Relaxed crystal structures

Al2Se3 (Cc), relaxed in PBE:
{"group": "Cc", "cell": {"a": 11.968, "b": 6.85, "c": 7.429, "beta": 121.03}, "sites": [["Al", "4a", 0, 0.0639, 0], ["Al", "4a", 0.1592, 0.4037, 0.4872], ["Se", "4a", 0.0291, 0.4126, 0.1016], ["Se", "4a", 0.2015, 0.0909, 0.6322], ["Se", "4a", 0.3622, 0.4103, 0.1142]]}

BeAl2S4 (Fd-3m), relaxed in PBE:
{"group": "Fd-3m", "origin": 2, "cell": {"a": 9.771}, "sites": [["Be", "8a", 0.125, 0.125, 0.125], ["Al", "16d", 0.5, 0.5, 0.5], ["S", "32e", 0.2534, 0.2534, 0.2534]]}

BeAl2SeS3 (R-3m), relaxed in PBE:
{"group": "R-3m", "cell": {"a": 6.994, "c": 17.275}, "sites": [["Be", "6c", 0, 0, 0.1158], ["Al", "3b", 0, 0, 0.5], ["Al", "9e", 0.5, 0, 0], ["Se", "6c", 0, 0, 0.2479], ["S", "18h", 0.1731, 0.8269, 0.0806]]}

BeAl2SeS3 (Ima2), relaxed in PBE:
{"group": "Ima2", "cell": {"a": 7, "b": 9.914, "c": 7.035}, "sites": [["Be", "4b", 0.25, 0.8655, 0.238], ["Al", "4a", 0, 0, 0.7547], ["Al", "4b", 0.25, 0.2476, -0.0002], ["Se", "4b", 0.25, -0.0003, 0.5], ["S", "4b", 0.25, 0.0019, 0.9921], ["S", "8c", 0.5097, 0.7441, 0.2483]]}

BeAl2SeS3 (Imm2), relaxed in PBE:
{"group": "Imm2", "cell": {"a": 6.997, "b": 7.036, "c": 9.922}, "sites": [["Be", "2a", 0, 0, 0.99], ["Be", "2b", 0, 0.5, 0.7595], ["Al", "4d", 0, 0.2488, 0.3839], ["Al", "4c", 0.2441, 0, 0.6304], ["Se", "4d", 0, 0.2518, 0.1302], ["S", "4c", 0.26, 0, 0.8742], ["S", "4d", 0, 0.2437, 0.6282], ["S", "4c", 0.2405, 0, 0.3861]]}

Cu2BeAl2S5 (C222), relaxed in PBE:
{"group": "C222", "cell": {"a": 5.199, "b": 26.227, "c": 5.239}, "sites": [["Be", "2a", 0, 0, 0], ["Be", "2c", 0.5, 0, 0.5], ["Cu", "4g", 0, 0.595, 0], ["Al", "4h", 0, 0.0954, 0.5], ["Cu", "4g", 0, 0.1978, 0], ["Al", "4h", 0, 0.6988, 0.5], ["S", "8l", 0.2487, 0.0435, 0.2488], ["S", "8l", 0.7482, 0.1468, 0.2529], ["S", "4k", 0.25, 0.25, 0.2498]]}

OsAl2 (I4/mmm), relaxed in PBE:
{"group": "I4/mmm", "cell": {"a": 3.183, "c": 8.342}, "sites": [["Os", "2a", 0, 0, 0], ["Al", "4e", 0, 0, 0.3383]]}
